Relaxed structures: amorphous SiO2/HfO2 with an oxide layer of 75% Ra and 25% Ce

Each slab has the added oxide between SiO2 below and HfO2 above. Learned potentials melted, quenched and relaxed it. DFT then relaxed only its middle, for up to 12 steps.

A slab (Ce2Hf24O106Ra6Si24), relaxed in r2SCAN:
162
Lattice="10.5 0 0 0 10.5 0 0 0 30" pbc="T T F"
O 7.79 6.24 5.283
O 4.939 6.402 5.335
O 10.41 6.859 5.273
O 6.233 4.165 5.508
O 9.533 4.225 5.614
O 0.733 9.463 5.645
O 2.525 7.428 5.658
O 2.498 0.951 5.823
Si 6.339 5.727 5.838
O 10.414 1.648 5.93
O 7.831 2.153 5.905
Si 9.263 5.832 5.866
Si 0.988 7.881 5.994
O 5.089 1.95 6.067
Si 1.001 0.464 6.271
Si 9.294 2.764 6.339
Si 6.422 2.822 6.376
Si 3.802 6.824 6.45
Si 3.625 1.691 6.735
O 2.949 3.075 7.222
O 6.349 5.993 7.445
O 4.55 7.909 7.415
O 3.467 5.588 7.484
O 9.305 6.053 7.49
O 0.857 7.606 7.596
O 1.061 4.887 7.833
O 0.977 0.293 7.877
O 7.126 8.416 7.92
O 3.947 0.714 7.968
O 9.174 3.035 7.963
O 6.599 3.22 7.963
Si 2.572 4.368 8.096
Si 0.24 6.236 8.226
Si 5.906 7.375 8.15
O 9.079 9.995 8.608
O 6.504 0.295 8.713
Si 7.905 3.385 8.94
Si 7.565 9.588 8.939
Si 0.04 10.45 9.105
Si 5.007 0.796 9.214
O 8.043 4.896 9.4
O 3.007 4.138 9.628
O 5.563 7.238 9.716
O 4.92 2.294 9.805
O 10.174 6.355 9.809
O 10.479 1.328 9.964
O 0.805 9.371 10.048
O 7.816 2.488 10.291
Si 4.296 3.62 10.548
O 5.514 4.734 10.466
Si 8.823 5.702 10.513
O 7.751 9.112 10.475
O 4.651 10.327 10.483
Si 5.828 6.246 10.953
O 7.538 6.478 11.272
Si 0.099 1.533 11.539
Si 1.317 9.312 11.582
O 9.295 4.726 11.721
Si 7.654 1.991 11.833
O 6.728 0.645 11.921
O 0.751 2.996 11.858
O 3.869 3.342 12.031
O 2.747 8.739 11.951
Si 5.295 10.336 11.975
O 1.078 0.369 12.171
O 9.141 1.314 12.211
O 5.046 6.508 12.324
O 0.199 8.326 12.293
O 5.87 8.905 12.543
Ce 8.175 8.913 12.542
Si 0.106 4.336 12.58
O 1.012 5.679 12.655
O 7.165 2.912 13.005
O 4.364 0.272 13.202
Si 0.513 7.086 13.395
Ce 3.976 8.077 13.693
Ra 2.717 2.192 13.832
O 10.251 3.786 14.039
Ra 7.045 5.256 13.967
O 9.511 6.926 13.98
O 1.688 7.588 14.379
O 8.219 9.591 14.355
Ra 6.408 1.044 15.112
O 5.25 7.093 15.079
O 4.242 9.415 15.849
Hf 10.3 3.776 16.023
O 1.928 3.895 15.989
O 5.127 3.7 16.128
O 8.181 3.953 16.063
Ra 9.918 8.109 16.457
O 3.318 1.551 16.928
Hf 5.486 7.769 16.971
O 10.34 2.11 17.08
O 10.305 5.437 17.091
Hf 3.414 3.449 17.195
Hf 6.735 4.016 17.407
O 6.752 9.17 17.53
Hf 3.418 10.077 17.492
O 6.505 6.13 17.587
O 6.955 1.926 17.678
O 1.418 9.916 17.776
O 3.95 8.112 18.185
O 9.05 9.87 18.388
Hf 0.003 0.736 18.481
O 4.846 4.047 18.684
O 4.925 0.203 18.754
Hf 7.232 0.313 18.802
O 1.7 4.051 18.917
O 8.374 4.281 19.005
Hf 10.327 5.003 19.017
O 8.838 1.464 19.712
O 10.314 6.783 19.651
O 1.024 1.336 20.051
Ra 7.667 7.333 20.192
Ra 2.461 7.385 20.343
O 6.361 2.09 20.471
O 3.628 2.114 20.611
Hf 8.235 3.074 20.624
Hf 4.985 3.675 20.596
Hf 4.827 0.431 20.681
Hf 1.766 3.004 20.65
O 6.655 9.937 20.804
O 10.26 3.989 20.955
O 6.748 4.607 21.146
O 3.246 4.624 21.163
O 3.346 9.78 21.17
O 1.507 3.194 22.765
O 5.005 3.192 22.765
O 8.506 3.193 22.766
O 1.504 8.443 22.766
O 5.006 8.443 22.768
O 8.506 8.443 22.768
O 1.507 0.468 22.961
O 5.008 0.467 22.96
O 8.506 0.467 22.965
O 1.509 5.718 22.958
O 5.005 5.718 22.961
O 8.507 5.716 22.964
Hf 3.257 4.604 23.25
Hf 6.755 4.605 23.249
Hf 10.258 4.604 23.249
Hf 3.256 9.855 23.25
Hf 6.756 9.854 23.254
Hf 10.257 9.854 23.252
Hf 1.508 1.94 24.348
Hf 5.007 1.939 24.348
Hf 8.506 1.939 24.349
Hf 1.508 7.188 24.348
Hf 5.006 7.189 24.35
Hf 8.508 7.189 24.35
O 3.256 3.232 24.721
O 6.752 3.231 24.72
O 10.257 3.23 24.719
O 3.253 8.482 24.72
O 6.756 8.481 24.725
O 10.257 8.479 24.723
O 3.258 0.792 24.774
O 6.756 0.792 24.779
O 10.257 0.791 24.775
O 3.257 6.041 24.777
O 6.755 6.042 24.774
O 10.26 6.039 24.774

A slab (Ce2Hf24O106Ra6Si24), relaxed in r2SCAN:
162
Lattice="10.5 0 0 0 10.5 0 0 0 30" pbc="T T F"
O 8.519 3.264 5.322
O 7.074 5.351 5.252
O 4.987 6.878 5.411
O 9.658 9.838 5.443
O 0.181 1.954 5.591
O 0.359 4.674 5.603
O 10.15 7.222 5.614
O 5.812 2.971 5.69
O 3.707 4.437 5.726
O 2.232 6.563 5.681
O 7.643 7.976 5.692
Si 7.146 3.866 5.92
Si 6.57 6.749 5.902
Si 9.993 3.36 6.014
Si 3.713 6.039 6.074
Si 9.18 8.419 6.119
Si 0.029 0.477 6.242
Si 0.732 6.16 6.183
O 3.584 1.677 6.335
Si 4.358 3.107 6.423
O 1.559 10.446 6.451
Si 2.772 0.63 7.293
O 7.267 3.893 7.545
O 6.54 6.491 7.49
O 9.819 3.483 7.625
O 9.779 0.637 7.687
O 3.912 6.239 7.678
O 9.44 8.628 7.738
O 0.684 6.24 7.813
O 3.672 9.899 7.895
O 4.418 3.445 7.994
O 2.139 1.494 8.521
Si 8.556 4.02 8.5
Si 5.299 6.483 8.502
O 8.817 5.601 8.823
Si 9.726 9.904 8.763
O 5.257 7.991 9.103
Si 10.379 5.952 9.198
Si 4.264 9.254 9.27
Si 4.717 3.844 9.517
O 5.513 5.275 9.565
O 0.652 10.018 9.57
O 8.496 9.985 9.786
Si 1.377 0.975 9.868
O 8.531 3.24 9.91
O 0.31 4.579 10.004
O 5.053 10.446 10.029
O 3 8.627 10.069
O 5.556 2.616 10.179
O 0.174 7.176 10.22
O 3.342 4.145 10.328
O 0.271 1.997 10.384
Si 9.974 3.351 10.686
Si 5.573 1.167 10.937
O 2.431 0.773 11.062
Si 8.181 10.085 11.396
O 7.052 0.832 11.52
Ce 1.725 7.949 11.487
Si 2.896 4.514 11.85
O 7.411 8.729 11.885
O 1.743 5.644 12.056
O 4.611 1.42 12.242
O 9.494 10.304 12.239
O 9.737 3.542 12.269
Si 2.974 1.464 12.472
O 2.467 3.063 12.483
O 4.235 5.121 12.627
O 3.525 7.697 12.656
O 6.115 6.952 13.233
Si 4.54 6.615 13.302
Si 7.45 7.929 13.305
O 8.761 6.93 13.408
O 2.403 0.659 13.684
Ce 10.045 5.223 13.685
Ra 10.448 1.239 14.089
Ra 6.297 2.742 14.083
O 7.423 8.91 14.579
O 4.18 6.379 14.884
O 3.906 3.183 14.95
O 1.152 5.338 14.965
O 9.046 4.153 15.239
Hf 3.047 4.795 15.382
O 5.757 0.649 15.514
Hf 7.453 10.346 16.043
O 7.986 1.988 16.076
O 9.536 10.226 16.277
Si 9.024 3.143 16.601
O 0.013 2.411 16.664
Ra 3.888 1.606 17.171
Ra 4.67 7.852 17.188
O 3.299 4.656 17.254
Ra 10.275 7.677 17.364
O 6.883 9.224 17.522
O 1.425 9.768 17.624
Hf 0.043 0.704 17.787
O 8.68 3.932 17.957
O 8.892 0.993 18.877
O 1.595 1.57 19.006
O 5.395 6.002 19.009
O 2.413 6.691 18.98
O 5.631 0.73 19.126
Hf 3.716 4.949 19.177
O 8.943 6.36 19.164
O 8.93 9.033 19.399
O 4.559 3.202 19.477
Hf 6.963 9.671 19.544
O 5.146 8.593 19.687
Hf 8.678 4.533 19.952
Ra 2.564 9.591 20.003
O 2.078 4.286 20.283
O 7.386 3.032 20.502
O 10.117 3.181 20.471
O 0.584 8.021 20.609
Hf 5.498 1.942 20.651
Hf 8.916 1.564 20.761
Hf 1.606 2.384 20.767
Hf 1.666 6.354 20.791
Hf 5.683 6.967 20.763
Hf 9.094 7.545 20.76
O 7.193 8.312 21.067
O 7.155 0.536 21.237
O 3.576 1.222 21.23
O 7.332 5.751 21.215
O 3.77 6.07 21.225
O 0.245 0.774 21.298
O 10.322 5.674 21.273
O 1.906 1.895 22.917
O 5.411 1.892 22.916
O 8.909 1.895 22.92
O 1.906 7.146 22.918
O 5.411 7.143 22.913
O 8.912 7.144 22.914
O 1.909 4.617 23.113
O 5.409 4.615 23.107
O 8.91 4.615 23.115
O 1.908 9.868 23.115
O 5.41 9.864 23.11
O 8.909 9.867 23.11
Hf 0.158 0.482 23.402
Hf 3.66 0.48 23.399
Hf 7.159 0.482 23.4
Hf 0.16 5.732 23.402
Hf 3.659 5.731 23.398
Hf 7.16 5.73 23.396
Hf 1.909 3.144 24.502
Hf 5.409 3.144 24.499
Hf 8.909 3.144 24.506
Hf 1.908 8.394 24.503
Hf 5.41 8.393 24.499
Hf 8.908 8.393 24.5
O 0.159 1.849 24.877
O 3.659 1.848 24.871
O 7.16 1.849 24.876
O 0.16 4.292 24.929
O 3.66 4.29 24.925
O 7.155 4.292 24.927
O 0.157 7.099 24.876
O 3.661 7.097 24.872
O 7.16 7.099 24.869
O 0.156 9.542 24.927
O 3.66 9.539 24.926
O 7.158 9.541 24.927

A slab (Ce2Hf24O106Ra6Si24), relaxed in r2SCAN:
162
Lattice="10.5 0 0 0 10.5 0 0 0 30" pbc="T T F"
O 1.726 0.815 5.399
O 8.563 4.352 5.452
O 8.873 7.211 5.532
O 9.904 9.843 5.52
O 4.494 1.259 5.598
O 7.326 1.817 5.723
O 9.898 2.016 5.757
O 2.766 3.223 5.78
O 5.592 3.574 6.004
Si 0.227 0.651 6.061
Si 2.967 1.622 6.091
Si 8.563 2.838 6.138
Si 8.208 5.837 6.108
O 6.58 5.995 6.061
Si 5.797 2.002 6.266
O 1.761 5.754 6.285
Si 9.53 8.482 6.347
Si 2.728 4.519 6.734
Si 5.654 4.928 6.869
O 0.451 7.987 6.901
O 4.114 5.325 6.995
Si 1.43 6.865 7.436
O 8.553 8.902 7.561
O 0.432 0.506 7.677
O 2.876 1.287 7.685
O 8.64 5.703 7.679
O 5.712 1.647 7.836
O 8.455 3.114 7.752
O 2.188 3.916 8.149
O 2.737 7.598 8.066
O 6.353 4.644 8.316
Si 7.969 4.474 8.526
Si 1.719 0.686 8.66
O 0.811 6.047 8.688
O 6.681 10.021 8.979
Si 8.082 9.222 9.058
O 2.524 9.917 9.245
Si 6.068 0.996 9.281
Si 1.521 4.779 9.362
Si 2.462 8.352 9.496
O 9.402 9.919 9.781
O 1.379 1.597 9.962
O 7.827 7.896 9.981
O 4.673 1.042 10.122
O 8.294 4.268 10.06
O 0.97 8.178 10.124
O 2.732 5.386 10.2
O 0.418 4.134 10.342
O 7.129 1.606 10.388
O 3.585 7.823 10.58
O 5.339 5.648 10.809
Si 10.463 9.244 10.823
Si 3.824 6.25 10.948
Si 9.531 4.643 11.025
O 9.449 6.223 11.166
Si 8.417 7.44 11.438
O 4.255 3.372 11.461
Si 1.431 1.255 11.572
Si 4.386 1.777 11.552
O 0.827 10.269 11.684
Si 7.15 1.041 11.952
O 9.585 8.506 11.95
O 2.97 1.205 12.083
Si 4.999 4.662 12.152
O 7.267 9.975 12.159
O 5.63 1.411 12.548
O 0.544 2.193 12.512
O 9.313 4.058 12.5
O 3.776 5.814 12.546
O 7.462 7.316 12.685
O 8.418 1.637 12.778
Ra 5.012 8.629 13.241
Si 9.646 2.638 13.262
O 5.981 4.252 13.274
Ce 8.708 9.489 14.078
Ra 7.616 5.699 14.676
O 3.282 9.552 14.693
O 9.701 2.805 14.818
O 0.122 10.171 14.8
O 7.238 10.424 15.244
Ra 5.372 2.603 15.678
O 8.82 8.102 15.652
O 5.888 7.748 15.757
Hf 1.771 9.507 15.76
O 1.252 7.619 16.144
Ra 1.645 4.365 16.284
O 4.379 5.105 16.336
O 9.507 5.475 16.337
O 2.902 2.159 16.428
Hf 6.215 9.46 16.857
Ra 9.385 0.962 16.978
O 4.96 0.387 17.063
Hf 10.081 7.378 17.101
Hf 5.287 6.473 17.331
O 1.967 10.135 17.657
O 7.41 2.928 17.826
Hf 8.767 4.42 17.903
O 7.189 5.932 17.869
Hf 3.325 1.254 18.133
O 10.208 3.094 18.178
O 5.129 8.4 18.234
O 7.629 9.73 18.241
O 0.191 5.947 18.436
O 10.283 8.908 18.474
O 4.882 2.355 18.909
O 1.938 2.301 19.204
O 5.003 5.872 19.194
Hf 1.573 9.308 19.648
Hf 6.669 2.249 19.717
O 8.715 1.367 19.792
O 3.323 10.482 19.83
O 8.574 4.723 19.862
Hf 0.138 2.352 20.045
Hf 6.806 5.937 20.028
O 3.039 7.969 19.995
O 8.505 7.295 20.067
Hf 4.642 9.013 20.148
Ce 8.498 9.571 20.201
Hf 10.133 6.066 20.323
Ra 3.434 4.251 20.355
O 0.606 0.373 20.639
O 6.3 0.398 20.618
O 6.26 4.005 20.724
O 0.646 4.199 20.77
O 0.637 7.732 20.777
O 6.128 7.717 20.812
O 4.677 2.341 22.391
O 9.928 2.341 22.385
O 4.675 5.844 22.391
O 9.926 5.843 22.386
O 4.674 9.342 22.392
O 9.925 9.341 22.386
O 1.956 2.342 22.584
O 7.205 2.343 22.588
O 1.954 5.842 22.585
O 7.203 5.845 22.589
O 1.953 9.343 22.585
O 7.202 9.343 22.588
Hf 0.842 0.593 22.869
Hf 6.091 0.594 22.877
Hf 0.843 4.091 22.869
Hf 6.093 4.093 22.875
Hf 0.841 7.592 22.869
Hf 6.089 7.594 22.878
Hf 3.428 2.341 23.975
Hf 8.68 2.342 23.973
Hf 3.426 5.841 23.975
Hf 8.679 5.843 23.972
Hf 3.425 9.342 23.976
Hf 8.678 9.342 23.973
O 4.722 0.592 24.348
O 9.973 0.593 24.34
O 4.723 4.092 24.345
O 9.974 4.09 24.34
O 9.973 7.593 24.343
O 2.281 0.593 24.398
O 7.533 0.593 24.401
O 2.282 4.092 24.399
O 7.534 4.095 24.4
O 2.281 7.592 24.397
O 4.721 7.592 24.35
O 7.534 7.594 24.401

A slab (Ce2Hf24O106Ra6Si24), relaxed in r2SCAN:
162
Lattice="10.5 0 0 0 10.5 0 0 0 30" pbc="T T F"
O 9.453 1.031 5.297
O 2.692 1.472 5.31
O 0.976 9.902 5.289
O 3.265 4.152 5.532
O 9.105 8.671 5.496
O 3.424 9.337 5.482
O 4.354 6.725 5.555
O 8.498 3.562 5.679
Si 9.963 10.041 5.809
O 0.69 3.065 5.928
Si 2.359 10.477 5.904
O 5.934 4.643 5.967
O 8.193 6.123 6.023
Si 9.647 2.476 6.092
Si 2.338 2.895 6.06
Si 4.397 5.188 6.17
Si 4.208 8.184 6.302
Si 7.524 4.675 6.407
Si 8.807 7.499 6.629
O 5.645 8.907 6.581
O 9.979 10.101 7.431
O 2.252 0.192 7.536
O 10.143 7.243 7.492
O 2.799 2.696 7.616
O 9.347 2.107 7.655
O 3.961 5.355 7.739
O 3.351 7.867 7.655
O 7.769 8.031 7.736
O 7.481 0.161 7.783
Si 6.704 9.219 7.766
O 7.533 4.379 7.994
Si 9.003 0.622 8.212
Si 2.952 1.328 8.481
Si 3.072 6.487 8.491
O 1.5 6.109 8.624
O 4.458 0.77 8.745
Si 0.065 6.704 8.969
O 5.948 9.248 9.236
O 9.441 5.643 9.411
Si 8.136 4.684 9.467
O 9.14 0.724 9.83
O 2.202 1.46 9.899
O 3.769 6.359 9.913
Si 5.104 10.45 9.955
O 8.597 3.302 10.155
O 0.431 7.642 10.262
O 6.987 5.375 10.372
O 5.991 1.039 10.769
Si 9.077 1.96 10.902
O 4.048 9.926 11.062
Si 3.549 6.147 11.462
Si 1.221 7.932 11.674
O 10.418 2.13 11.756
O 2.863 7.604 11.837
O 5.959 3.5 11.88
Si 6.414 5.086 11.879
Ce 1.759 1.006 11.951
Si 6.352 1.943 12.03
O 2.462 5.079 12.023
O 0.988 9.458 12.001
O 7.971 1.74 12.111
O 5.034 5.993 12.079
O 6.761 8.998 12.708
O 0.662 6.845 12.792
Ce 4.906 8.985 12.905
O 3.348 2.05 12.973
O 7.479 5.391 13.008
Si 1.558 5.538 13.338
O 5.795 1.448 13.498
O 0.599 4.507 14.03
Ra 8.663 7.607 14.007
Si 4.299 1.684 14.205
Ra 8.762 3.414 14.219
O 1.403 0.493 14.285
O 2.705 5.975 14.458
O 5.01 7.511 14.541
O 2.646 8.54 14.462
O 3.99 0.109 14.709
Si 3.507 7.257 15.066
Si 2.411 10.056 15.086
O 4.239 2.575 15.522
O 8.716 8.99 16.284
O 8.453 6.104 16.517
O 0.627 7.259 16.648
Ra 1.349 4.564 16.748
O 3.572 7.233 16.671
O 2.142 9.879 16.658
O 9.493 3.333 16.772
O 6.448 3.847 16.832
Ra 5.875 9.222 17.39
Ra 10.111 0.752 17.473
Hf 4.863 2.825 17.487
Hf 9.344 7.614 17.53
Hf 8.096 4.487 17.662
Hf 2.065 8.057 17.816
O 5.876 1.369 18.244
O 2.857 2.631 18.227
O 8.107 8.706 18.85
O 0.408 8.854 18.759
O 2.076 6.259 18.907
O 9.792 5.807 18.979
O 7.157 5.619 19.105
O 3.276 9.05 19.14
O 8.16 2.621 19.258
O 4.964 3.65 19.375
O 0.57 2.162 19.761
O 5.71 9.247 20.14
Hf 6.238 2.31 20.168
Hf 2.521 2.385 20.151
Hf 0.879 5.868 20.448
Ra 4.677 6.065 20.358
O 4.336 1.271 20.509
O 9.545 0.051 20.608
Hf 8.378 5.779 20.633
Hf 7.695 9.282 20.641
Hf 0.475 9.161 20.721
Hf 9.396 2.387 20.786
Hf 3.935 9.853 20.769
O 2.118 4.194 21.012
O 9.893 4.333 21.034
O 9.882 7.433 20.952
O 1.961 0.274 21.108
O 7.135 0.743 21.195
O 7.133 3.971 21.232
O 1.91 7.603 21.223
O 7.19 7.396 21.262
O 3.3 2.304 22.827
O 8.55 2.303 22.829
O 3.299 5.797 22.825
O 8.549 5.8 22.83
O 3.298 9.303 22.822
O 8.547 9.301 22.828
O 0.772 2.306 23.023
O 6.021 2.299 23.017
O 0.77 5.801 23.021
O 6.021 5.795 23.022
O 0.77 9.303 23.023
O 6.02 9.297 23.019
Hf 7.137 0.549 23.309
Hf 1.886 0.554 23.309
Hf 7.139 4.048 23.31
Hf 1.889 4.054 23.311
Hf 7.135 7.547 23.31
Hf 1.884 7.551 23.306
Hf 4.554 2.297 24.41
Hf 9.802 2.303 24.414
Hf 4.551 5.795 24.411
Hf 9.802 5.8 24.414
Hf 4.548 9.297 24.408
Hf 9.799 9.3 24.413
O 3.256 0.549 24.782
O 5.698 0.547 24.832
O 0.447 0.553 24.834
O 8.505 0.551 24.785
O 5.7 4.044 24.835
O 0.45 4.054 24.84
O 3.258 4.052 24.786
O 8.508 4.051 24.787
O 0.446 7.55 24.835
O 5.695 7.545 24.834
O 3.254 7.552 24.778
O 8.504 7.554 24.785

A slab (Ce2Hf24O106Ra6Si24), relaxed in r2SCAN:
162
Lattice="10.5 0 0 0 10.5 0 0 0 30" pbc="T T F"
O 9.097 1.572 5.199
O 8.231 4.339 5.287
O 7.171 6.848 5.289
O 8.261 9.441 5.345
O 0.413 10.182 5.588
Si 9.341 0.075 5.85
O 3.192 10.084 5.94
Si 8.939 3.014 5.991
O 5.529 4.785 5.959
Si 7.1 5.345 5.969
Si 7.196 8.347 5.977
O 5.653 8.899 5.995
O 5.599 0.946 6.173
O 2.897 3.779 6.412
O 10.487 3.394 6.502
Si 4.717 10.113 6.56
Si 1.708 10.411 6.572
O 1.726 1.472 7.011
O 7.702 2.66 7.014
Si 4.393 4.19 7.018
Si 1.526 3.075 7.076
Si 6.295 1.896 7.311
O 9.164 0.213 7.468
O 7.541 5.536 7.529
O 7.702 8.119 7.506
O 5.116 2.912 7.714
O 1.435 9.415 7.828
O 4.487 10.1 8.169
O 4.138 5.215 8.251
O 6.744 0.899 8.503
O 1.493 6.523 8.543
Si 7.386 6.855 8.473
O 1.603 3.578 8.609
Si 8.28 0.438 8.788
Si 1.564 8.15 8.879
O 5.848 6.997 8.972
Si 1.863 5.139 9.444
O 2.985 8.441 9.597
O 8.939 1.548 9.732
Si 4.761 5.812 9.65
O 8.499 6.936 9.659
O 8.361 9.567 9.691
Si 3.892 9.809 9.654
O 0.289 8.421 9.848
O 2.956 0.524 10.196
Si 9.239 8.334 10.233
O 3.23 5.653 10.296
O 0.838 4.983 10.691
O 5.09 9.51 10.68
O 5.747 5.272 10.798
Si 8.498 2.144 11.186
O 1.547 2.524 11.217
O 9.337 3.537 11.187
O 6.883 2.288 11.304
Si 2.738 1.466 11.528
Si 0.438 3.685 11.643
O 9.139 8.131 11.824
O 4.211 2.056 11.893
Ce 7.405 6.353 11.882
Si 5.343 9.373 12.293
O 9.062 1.263 12.415
Si 5.766 1.895 12.481
O 6.225 8.041 12.552
O 6.003 0.277 12.77
O 2.146 0.555 12.763
O 3.94 9.162 13.066
Ce 10.11 9.966 13.102
O 0.412 3.908 13.198
O 7.944 5.536 13.484
O 6.005 2.802 13.752
O 1.425 8.943 13.924
Si 2.74 9.917 13.875
Ra 0.369 6.263 14.157
Ra 5.122 5.252 14.488
O 9.388 9.803 14.79
Ra 8.649 3.04 14.948
O 3.093 0.028 15.291
O 2.643 4.94 15.406
O 3.706 7.322 15.797
O 9.479 5.333 16.195
Si 2.689 6.234 16.388
O 6.513 4.212 16.609
O 1.181 6.83 16.679
O 10.09 1.606 16.797
Ra 0.958 9.698 16.996
Ra 4.88 9.27 17.147
Ra 3.539 2.979 17.441
O 3.278 5.645 17.798
Hf 9.965 6.116 17.838
Si 7.054 4.275 18.098
O 9.198 8.027 18.057
O 3.307 0.491 18.5
Hf 9.84 2.142 18.585
O 7.981 2.997 18.634
O 8.133 5.378 18.717
O 6.591 0.034 18.82
O 0.363 4.046 18.766
O 5.801 4.185 19.163
O 0.997 7.064 19.304
O 6.579 7.82 19.279
Hf 8.083 9.13 19.342
O 0.852 0.896 19.382
O 3.855 8.022 19.395
Hf 2.94 6.318 19.613
O 8.845 0.613 19.706
O 3.035 4.165 19.992
Hf 2.999 0.576 20.404
Hf 6.207 0.751 20.599
O 4.556 2.018 20.595
Hf 8.286 4.202 20.635
Hf 1.063 3.987 20.692
O 9.653 9 20.745
Hf 5.352 7.969 20.762
O 9.869 2.73 20.854
O 9.834 5.518 20.898
O 4.638 9.927 20.892
Hf 4.986 4.087 20.973
O 4.513 6.074 20.954
Hf 10.38 0.468 21.058
Hf 0.151 7.318 21.065
O 1.836 2.178 21.348
O 6.995 2.605 21.298
O 7.055 9.412 21.286
O 1.629 9.626 21.292
O 6.982 5.489 21.359
O 1.767 5.918 21.379
O 3.372 0.61 22.927
O 8.624 0.618 22.934
O 3.374 4.114 22.928
O 8.624 4.108 22.934
O 3.374 7.612 22.932
O 8.623 7.612 22.933
O 0.845 0.612 23.122
O 6.096 0.613 23.123
O 0.846 4.113 23.125
O 6.096 4.111 23.126
O 0.845 7.613 23.126
O 6.097 7.611 23.127
Hf 1.96 2.363 23.409
Hf 7.214 2.362 23.419
Hf 1.962 5.863 23.415
Hf 7.211 5.861 23.416
Hf 1.961 9.362 23.413
Hf 7.211 9.364 23.414
Hf 4.624 0.611 24.512
Hf 9.877 0.612 24.517
Hf 4.624 4.11 24.515
Hf 9.877 4.111 24.518
Hf 4.625 7.611 24.516
Hf 9.876 7.612 24.517
O 0.525 2.361 24.938
O 3.33 2.363 24.882
O 5.772 2.36 24.941
O 8.581 2.365 24.896
O 0.523 5.862 24.94
O 3.33 5.862 24.889
O 5.772 5.86 24.941
O 8.581 5.863 24.889
O 0.523 9.362 24.941
O 3.33 9.366 24.887
O 5.771 9.361 24.938
O 8.581 9.366 24.887

A slab (Ce2Hf24O106Ra6Si24), relaxed in r2SCAN:
162
Lattice="10.5 0 0 0 10.5 0 0 0 30" pbc="T T F"
O 8.393 4.509 5.174
O 8.244 7.063 5.164
O 7.973 9.884 5.248
O 0.347 5.81 5.385
O 7.394 2.097 5.516
O 5.726 4.216 5.649
O 3.001 4.612 5.678
Si 9.213 5.822 5.7
O 9.852 1.128 5.852
Si 8.248 0.815 6.024
Si 7.237 3.66 5.952
Si 8.273 8.459 6.005
O 0.649 3.451 6.095
Si 1.443 4.853 6.188
O 4.195 2.248 6.285
Si 4.308 3.884 6.372
O 9.821 8.393 6.442
Si 0.405 1.994 6.732
O 1.873 1.411 6.983
O 9.158 5.789 7.327
O 1.326 9.439 7.252
Si 3.43 1.327 7.372
O 7.431 8.527 7.42
O 3.8 10.243 7.477
O 7.784 0.582 7.578
O 7.485 3.846 7.565
O 1.698 5.361 7.719
Si 0.031 8.687 7.845
O 4.382 4.26 7.976
O 3.086 7.684 8.039
O 10.147 2.132 8.128
Si 2.68 9.255 8.1
Si 8.338 4.94 8.423
Si 7.905 9.722 8.459
Si 1.965 6.646 8.658
O 0.535 7.417 8.715
O 3.798 1.893 8.845
O 9.495 9.501 8.789
Si 4.684 3.207 9.203
O 9.452 4.281 9.404
O 7.181 5.559 9.35
O 6.195 2.702 9.546
Si 9.956 2.759 9.593
O 2.343 9.685 9.631
O 6.84 9.924 9.676
O 2.57 6.2 10.069
O 8.733 1.897 10.239
O 5.226 6.981 10.254
Si 6.813 6.591 10.546
O 0.79 2.7 10.55
O 4.207 3.93 10.551
O 7.963 7.658 10.593
Si 7.233 2.291 10.709
Si 3.779 6.823 10.946
O 4.454 10.44 10.979
Si 3.01 9.72 11.098
Si 6.072 10.156 11.12
O 6.665 1.1 11.622
O 3.325 8.215 11.601
O 7.515 3.459 11.795
Si 1.069 3.125 12.114
Si 3.98 4.264 12.097
O 6.697 5.896 12.061
O 1.96 10.276 12.173
O 3.839 5.866 12.255
O 6.365 9.114 12.276
O 2.581 3.6 12.519
O 10.388 4.064 12.617
Ce 8.704 8.47 12.61
O 10.454 7.661 12.698
Si 6.778 4.479 12.843
O 5.24 3.866 13.03
O 9.773 0.071 13.148
O 0.987 1.855 13.149
Si 0.875 0.204 13.324
Ce 9.075 2.513 13.781
O 7.675 4.407 14.148
Ra 4.797 7.892 14.171
O 8.266 7.743 14.538
Ra 10.468 6.064 14.718
O 1.373 10.343 14.812
O 10.461 3.249 15.291
O 8.263 1.903 15.486
Ra 2.693 2.52 15.639
O 2.114 7.54 15.575
O 4.483 5.835 15.843
O 5.611 9.257 16.166
Ra 8.216 9.684 16.527
Hf 1.856 9.261 16.584
Hf 9.521 2.823 17.005
Hf 2.989 6.254 17.015
O 3.089 0.307 17.051
O 2.015 4.497 17.065
Ra 6.718 6.245 17.2
O 3.189 8.256 17.828
O 0.337 9.055 17.757
Hf 4.75 9.816 17.84
O 9.029 1.172 17.89
O 0.646 2.49 18.178
O 9.204 4.391 18.187
O 1.074 6.432 18.21
O 5.764 0.921 18.477
O 4.114 6.111 18.715
O 6.006 8.395 18.773
O 8.688 7.712 18.938
Hf 1.053 4.465 19.007
Hf 0.15 7.706 19.375
O 6.709 4.989 19.484
Hf 9.807 1.425 19.716
O 2.83 4.137 19.755
O 3.822 9.711 19.777
Ra 2.816 1.485 20.094
O 8.141 2.592 20.104
Hf 3.667 7.831 20.06
O 8.292 10.431 20.063
Hf 6.618 1.209 20.219
Hf 8.498 4.586 20.205
Hf 4.731 4.806 20.206
Hf 7.356 8.586 20.194
O 10.232 5.794 20.281
O 0.487 10.471 20.445
O 0.342 3.001 20.633
O 5.376 2.861 20.654
O 1.786 7.478 20.738
O 5.141 6.665 20.843
O 6.073 9.906 21.147
O 7.474 7.315 21.754
O 9.77 8.342 21.848
O 9.126 4.273 22.153
O 4.075 4.744 22.285
O 4.093 1.364 22.445
O 6.706 1.362 22.394
O 9.413 1.467 22.422
O 6.603 4.809 22.403
O 4.143 8.214 22.409
Hf 0 10.274 22.359
O 1.321 4.837 22.628
Hf 0.651 6.833 22.61
Hf 5.583 3.091 22.78
Hf 5.689 6.624 22.81
Hf 0.251 3.035 22.887
O 1.393 1.178 22.952
Hf 5.49 10.303 23.123
O 1.415 8.781 23.158
Hf 8.264 8.045 23.482
O 6.288 8.572 23.612
Hf 8.175 4.737 23.806
O 9.568 6.47 23.818
Hf 2.869 4.84 23.93
O 9.003 9.945 23.921
Hf 8.043 1.424 23.959
Hf 2.968 1.56 24.091
Hf 3.109 8.186 24.067
O 4.216 3.161 24.321
O 6.937 3.176 24.289
O 7.138 6.411 24.308
O 4.294 6.452 24.329
O 9.412 3.094 24.44
O 1.839 6.595 24.371
O 1.738 3.17 24.493
O 3.67 10.141 24.516
O 6.427 0.481 24.698
